Relaxed structures from a DFT study of SiF3I adsorbed on Si-terminated TaSi2(10-12)

They can include metastable forms and reference structures, such as a clean host or a free molecule. Learned potentials proposed many of the starting structures, and made any amorphous part.

A slab (F3ISi61Ta27), relaxed in rev-vdW-DF2 with the first 45 atoms held:
92
Lattice="14.3049 0 0 -4.6427 10.6756 0 0 0 27.5" pbc="T T F"
Si 10.787 1.638 6
Si 6.519 2.264 6.038
Si -0.298 5.197 6
Si 9.74 5.822 6.038
Si 2.923 8.755 6
Si -1.344 9.381 6.038
Si 13.721 0.529 6.488
Si 2.636 4.087 6.488
Si 5.857 7.646 6.488
Ta 8.317 0.564 6.88
Si 4.068 1.101 6.86
Ta 11.538 4.123 6.88
Si 7.289 4.66 6.86
Ta 0.454 7.681 6.88
Si 10.509 8.218 6.86
Ta 0.257 3.004 7.31
Ta 3.478 6.563 7.31
Ta 6.698 10.121 7.31
Ta 1.67 0.107 7.74
Ta 4.891 3.665 7.74
Ta 8.112 7.224 7.74
Si 9.069 3.049 7.759
Si -2.015 6.607 7.759
Si 1.205 10.166 7.759
Si 12.182 1.921 8.132
Si 1.098 5.48 8.132
Si 4.319 9.038 8.132
Si 6.761 2.045 8.581
Si 2.493 2.671 8.62
Si 9.981 5.604 8.581
Si 5.714 6.229 8.62
Si -1.103 9.162 8.581
Si 8.935 9.788 8.62
Si 9.695 0.936 9.069
Si -1.389 4.494 9.069
Si 1.831 8.053 9.069
Si 0.042 1.508 9.442
Si 3.263 5.067 9.442
Si 6.483 8.625 9.442
Ta 4.291 0.971 9.461
Ta 7.512 4.53 9.461
Ta 10.733 8.088 9.461
Ta 10.536 3.411 9.891
Ta -0.548 6.97 9.891
Ta 2.672 10.528 9.891
Ta 11.949 0.514 10.302
Si 5.047 3.441 10.312
Ta 0.865 4.073 10.302
Si 8.268 7.001 10.313
Ta 4.086 7.631 10.302
Si -2.817 10.559 10.313
Si 8.178 2.326 10.697
Si 11.399 5.885 10.698
Si 0.315 9.442 10.698
Si 12.777 3.084 11.173
Si 1.692 6.641 11.174
Si 4.914 10.201 11.174
Si 2.702 2.459 11.257
Si 5.923 6.018 11.258
Si 9.144 9.576 11.26
Si 5.649 1.359 11.713
Si 8.869 4.919 11.715
Si -2.214 8.477 11.715
Ta 0.289 1.411 12.023
Ta 3.509 4.97 12.018
Ta 6.73 8.527 12.023
Si 10.403 1.926 12.208
Si -0.681 5.484 12.211
Si 2.539 9.044 12.211
Ta 3.324 0.231 12.387
Ta 6.544 3.789 12.387
Ta 9.766 7.347 12.388
Ta 7.913 0.915 12.84
Ta 11.134 4.472 12.839
Ta 0.051 8.031 12.841
Si 12.211 0.261 12.945
Si 1.13 3.824 12.942
Si 4.347 7.38 12.944
Si 4.157 2.67 13.236
Si 7.375 6.226 13.24
Si -3.707 9.786 13.241
Si 12.753 2.635 13.572
Si 8.867 3.313 13.621
Si 1.681 6.199 13.577
Si -2.217 6.873 13.622
Si 4.898 9.76 13.576
Si 1.002 10.432 13.621
F -0.417 4.947 16.456
F -0.175 2.4 16.632
I 2.742 3.969 16.75
Si 0.381 3.783 17.173
F 0.071 3.857 18.723

A slab (F3ISi61Ta27), relaxed in rev-vdW-DF2 with the first 45 atoms held:
92
Lattice="14.3049 0 0 -4.6427 10.6756 0 0 0 27.5" pbc="T T F"
Si 10.787 1.638 6
Si 6.519 2.264 6.038
Si -0.298 5.197 6
Si 9.74 5.822 6.038
Si 2.923 8.755 6
Si -1.344 9.381 6.038
Si 13.721 0.529 6.488
Si 2.636 4.087 6.488
Si 5.857 7.646 6.488
Ta 8.317 0.564 6.88
Si 4.068 1.101 6.86
Ta 11.538 4.123 6.88
Si 7.289 4.66 6.86
Ta 0.454 7.681 6.88
Si 10.509 8.218 6.86
Ta 0.257 3.004 7.31
Ta 3.478 6.563 7.31
Ta 6.698 10.121 7.31
Ta 1.67 0.107 7.74
Ta 4.891 3.665 7.74
Ta 8.112 7.224 7.74
Si 9.069 3.049 7.759
Si -2.015 6.607 7.759
Si 1.205 10.166 7.759
Si 12.182 1.921 8.132
Si 1.098 5.48 8.132
Si 4.319 9.038 8.132
Si 6.761 2.045 8.581
Si 2.493 2.671 8.62
Si 9.981 5.604 8.581
Si 5.714 6.229 8.62
Si -1.103 9.162 8.581
Si 8.935 9.788 8.62
Si 9.695 0.936 9.069
Si -1.389 4.494 9.069
Si 1.831 8.053 9.069
Si 0.042 1.508 9.442
Si 3.263 5.067 9.442
Si 6.483 8.625 9.442
Ta 4.291 0.971 9.461
Ta 7.512 4.53 9.461
Ta 10.733 8.088 9.461
Ta 10.536 3.411 9.891
Ta -0.548 6.97 9.891
Ta 2.672 10.528 9.891
Ta 11.949 0.514 10.302
Si 5.046 3.441 10.313
Ta 0.865 4.072 10.299
Si 8.268 7 10.312
Ta 4.086 7.632 10.301
Si -2.818 10.56 10.313
Si 8.178 2.326 10.698
Si 11.4 5.886 10.698
Si 0.315 9.443 10.697
Si 12.778 3.086 11.175
Si 1.694 6.64 11.165
Si 4.914 10.201 11.175
Si 2.701 2.459 11.261
Si 5.921 6.017 11.259
Si 9.144 9.576 11.258
Si 5.649 1.359 11.714
Si 8.869 4.918 11.714
Si -2.215 8.477 11.71
Ta 0.287 1.41 12.022
Ta 3.508 4.968 12.024
Ta 6.729 8.527 12.023
Si 10.403 1.926 12.209
Si -0.681 5.481 12.215
Si 2.54 9.043 12.21
Ta 3.324 0.23 12.389
Ta 6.545 3.789 12.388
Ta 9.765 7.348 12.388
Ta 7.913 0.914 12.841
Ta 11.133 4.472 12.839
Ta 0.05 8.034 12.837
Si 12.211 0.257 12.943
Si 1.125 3.823 12.938
Si 4.345 7.381 12.944
Si 4.158 2.667 13.241
Si 7.375 6.225 13.239
Si -3.706 9.785 13.239
Si 12.749 2.627 13.574
Si 8.866 3.314 13.621
Si 1.694 6.216 13.561
Si -2.22 6.88 13.618
Si 4.894 9.756 13.578
Si 1.002 10.432 13.623
I -0.411 4.906 16.7
F 2.518 6.473 16.875
F 0.525 8.09 16.886
Si 1.043 6.69 17.415
F 1.115 6.763 18.994

A slab (F3ISi61Ta27), relaxed in rev-vdW-DF2 with the first 45 atoms held:
92
Lattice="14.3049 0 0 -4.6427 10.6756 0 0 0 27.5" pbc="T T F"
Si 10.787 1.638 6
Si 6.519 2.264 6.038
Si -0.298 5.197 6
Si 9.74 5.822 6.038
Si 2.923 8.755 6
Si -1.344 9.381 6.038
Si 13.721 0.529 6.488
Si 2.636 4.087 6.488
Si 5.857 7.646 6.488
Ta 8.317 0.564 6.88
Si 4.068 1.101 6.86
Ta 11.538 4.123 6.88
Si 7.289 4.66 6.86
Ta 0.454 7.681 6.88
Si 10.509 8.218 6.86
Ta 0.257 3.004 7.31
Ta 3.478 6.563 7.31
Ta 6.698 10.121 7.31
Ta 1.67 0.107 7.74
Ta 4.891 3.665 7.74
Ta 8.112 7.224 7.74
Si 9.069 3.049 7.759
Si -2.015 6.607 7.759
Si 1.205 10.166 7.759
Si 12.182 1.921 8.132
Si 1.098 5.48 8.132
Si 4.319 9.038 8.132
Si 6.761 2.045 8.581
Si 2.493 2.671 8.62
Si 9.981 5.604 8.581
Si 5.714 6.229 8.62
Si -1.103 9.162 8.581
Si 8.935 9.788 8.62
Si 9.695 0.936 9.069
Si -1.389 4.494 9.069
Si 1.831 8.053 9.069
Si 0.042 1.508 9.442
Si 3.263 5.067 9.442
Si 6.483 8.625 9.442
Ta 4.291 0.971 9.461
Ta 7.512 4.53 9.461
Ta 10.733 8.088 9.461
Ta 10.536 3.411 9.891
Ta -0.548 6.97 9.891
Ta 2.672 10.528 9.891
Ta 11.949 0.514 10.303
Si 5.047 3.442 10.312
Ta 0.865 4.073 10.3
Si 8.267 7.001 10.312
Ta 4.086 7.632 10.301
Si -2.817 10.559 10.311
Si 8.179 2.326 10.698
Si 11.4 5.884 10.698
Si 0.315 9.443 10.697
Si 12.776 3.083 11.173
Si 1.693 6.64 11.171
Si 4.914 10.201 11.175
Si 2.702 2.46 11.26
Si 5.922 6.018 11.259
Si 9.144 9.576 11.26
Si 5.647 1.361 11.716
Si 8.87 4.918 11.714
Si -2.215 8.477 11.715
Ta 0.289 1.411 12.018
Ta 3.509 4.969 12.023
Ta 6.73 8.528 12.023
Si 10.404 1.926 12.21
Si -0.682 5.485 12.211
Si 2.54 9.044 12.21
Ta 3.324 0.23 12.386
Ta 6.545 3.789 12.387
Ta 9.766 7.347 12.387
Ta 7.913 0.915 12.84
Ta 11.135 4.473 12.84
Ta 0.05 8.032 12.84
Si 12.215 0.266 12.945
Si 1.123 3.827 12.938
Si 4.346 7.383 12.943
Si 4.153 2.667 13.243
Si 7.377 6.226 13.239
Si -3.708 9.786 13.241
Si 12.769 2.647 13.577
Si 8.867 3.314 13.621
Si 1.692 6.214 13.573
Si -2.216 6.873 13.623
Si 4.898 9.76 13.577
Si 1.002 10.431 13.621
F -0.315 4.818 16.497
F 2.237 4.633 16.569
I 0.746 1.675 16.662
Si 0.892 4.025 17.148
F 0.87 4.292 18.707

A slab (F3ISi61Ta27), relaxed in rev-vdW-DF2 with the first 45 atoms held:
92
Lattice="14.3049 0 0 -4.6427 10.6756 0 0 0 27.5" pbc="T T F"
Si 10.787 1.638 6
Si 6.519 2.264 6.038
Si -0.298 5.197 6
Si 9.74 5.822 6.038
Si 2.923 8.755 6
Si -1.344 9.381 6.038
Si 13.721 0.529 6.488
Si 2.636 4.087 6.488
Si 5.857 7.646 6.488
Ta 8.317 0.564 6.88
Si 4.068 1.101 6.86
Ta 11.538 4.123 6.88
Si 7.289 4.66 6.86
Ta 0.454 7.681 6.88
Si 10.509 8.218 6.86
Ta 0.257 3.004 7.31
Ta 3.478 6.563 7.31
Ta 6.698 10.121 7.31
Ta 1.67 0.107 7.74
Ta 4.891 3.665 7.74
Ta 8.112 7.224 7.74
Si 9.069 3.049 7.759
Si -2.015 6.607 7.759
Si 1.205 10.166 7.759
Si 12.182 1.921 8.132
Si 1.098 5.48 8.132
Si 4.319 9.038 8.132
Si 6.761 2.045 8.581
Si 2.493 2.671 8.62
Si 9.981 5.604 8.581
Si 5.714 6.229 8.62
Si -1.103 9.162 8.581
Si 8.935 9.788 8.62
Si 9.695 0.936 9.069
Si -1.389 4.494 9.069
Si 1.831 8.053 9.069
Si 0.042 1.508 9.442
Si 3.263 5.067 9.442
Si 6.483 8.625 9.442
Ta 4.291 0.971 9.461
Ta 7.512 4.53 9.461
Ta 10.733 8.088 9.461
Ta 10.536 3.411 9.891
Ta -0.548 6.97 9.891
Ta 2.672 10.528 9.891
Ta 11.949 0.514 10.302
Si 5.047 3.441 10.313
Ta 0.865 4.072 10.298
Si 8.268 7.001 10.312
Ta 4.086 7.632 10.301
Si -2.818 10.559 10.313
Si 8.179 2.326 10.697
Si 11.399 5.884 10.697
Si 0.315 9.442 10.697
Si 12.777 3.084 11.172
Si 1.694 6.64 11.167
Si 4.914 10.201 11.175
Si 2.7 2.459 11.26
Si 5.922 6.017 11.259
Si 9.144 9.576 11.26
Si 5.651 1.358 11.711
Si 8.869 4.918 11.714
Si -2.215 8.477 11.715
Ta 0.287 1.411 12.022
Ta 3.508 4.969 12.025
Ta 6.729 8.528 12.023
Si 10.403 1.925 12.208
Si -0.681 5.482 12.215
Si 2.54 9.043 12.21
Ta 3.324 0.23 12.387
Ta 6.545 3.788 12.387
Ta 9.765 7.347 12.388
Ta 7.913 0.914 12.84
Ta 11.134 4.473 12.838
Ta 0.05 8.033 12.839
Si 12.213 0.26 12.946
Si 1.125 3.826 12.935
Si 4.348 7.384 12.942
Si 4.162 2.666 13.237
Si 7.377 6.226 13.238
Si -3.708 9.787 13.242
Si 12.751 2.634 13.57
Si 8.867 3.313 13.62
Si 1.696 6.22 13.568
Si -2.219 6.873 13.623
Si 4.899 9.761 13.577
Si 1.001 10.433 13.622
F 0.07 1.456 16.318
F 2.474 2.349 16.353
I 0.218 4.732 16.839
Si 1.048 2.482 17.03
F 1.183 2.051 18.546

A slab (F3ISi61Ta27), relaxed in rev-vdW-DF2 with the first 45 atoms held:
92
Lattice="14.3049 0 0 -4.6427 10.6756 0 0 0 27.5" pbc="T T F"
Si 10.787 1.638 6
Si 6.519 2.264 6.038
Si -0.298 5.197 6
Si 9.74 5.822 6.038
Si 2.923 8.755 6
Si -1.344 9.381 6.038
Si 13.721 0.529 6.488
Si 2.636 4.087 6.488
Si 5.857 7.646 6.488
Ta 8.317 0.564 6.88
Si 4.068 1.101 6.86
Ta 11.538 4.123 6.88
Si 7.289 4.66 6.86
Ta 0.454 7.681 6.88
Si 10.509 8.218 6.86
Ta 0.257 3.004 7.31
Ta 3.478 6.563 7.31
Ta 6.698 10.121 7.31
Ta 1.67 0.107 7.74
Ta 4.891 3.665 7.74
Ta 8.112 7.224 7.74
Si 9.069 3.049 7.759
Si -2.015 6.607 7.759
Si 1.205 10.166 7.759
Si 12.182 1.921 8.132
Si 1.098 5.48 8.132
Si 4.319 9.038 8.132
Si 6.761 2.045 8.581
Si 2.493 2.671 8.62
Si 9.981 5.604 8.581
Si 5.714 6.229 8.62
Si -1.103 9.162 8.581
Si 8.935 9.788 8.62
Si 9.695 0.936 9.069
Si -1.389 4.494 9.069
Si 1.831 8.053 9.069
Si 0.042 1.508 9.442
Si 3.263 5.067 9.442
Si 6.483 8.625 9.442
Ta 4.291 0.971 9.461
Ta 7.512 4.53 9.461
Ta 10.733 8.088 9.461
Ta 10.536 3.411 9.891
Ta -0.548 6.97 9.891
Ta 2.672 10.528 9.891
Ta 11.949 0.514 10.3
Si 5.047 3.442 10.312
Ta 0.865 4.073 10.302
Si 8.267 7 10.312
Ta 4.086 7.632 10.303
Si -2.817 10.559 10.312
Si 8.179 2.326 10.698
Si 11.399 5.884 10.698
Si 0.315 9.443 10.698
Si 12.777 3.082 11.171
Si 1.693 6.643 11.175
Si 4.913 10.2 11.173
Si 2.702 2.459 11.259
Si 5.924 6.018 11.259
Si 9.144 9.577 11.259
Si 5.649 1.36 11.714
Si 8.869 4.918 11.715
Si -2.216 8.478 11.716
Ta 0.289 1.411 12.023
Ta 3.509 4.969 12.023
Ta 6.731 8.528 12.018
Si 10.403 1.926 12.211
Si -0.681 5.485 12.21
Si 2.54 9.043 12.209
Ta 3.324 0.231 12.387
Ta 6.545 3.788 12.387
Ta 9.765 7.347 12.386
Ta 7.914 0.914 12.84
Ta 11.134 4.473 12.84
Ta 0.049 8.032 12.84
Si 12.208 0.268 12.939
Si 1.125 3.824 12.943
Si 4.352 7.383 12.945
Si 4.156 2.668 13.239
Si 7.376 6.227 13.241
Si -3.711 9.785 13.243
Si 12.773 2.653 13.573
Si 8.868 3.314 13.623
Si 1.677 6.201 13.577
Si -2.219 6.873 13.621
Si 4.903 9.761 13.576
Si 1.003 10.431 13.621
F 13.276 0.894 16.532
F 10.738 1.235 16.49
I 6.964 8.71 16.695
Si 11.903 0.38 17.138
F 11.92 0.669 18.693
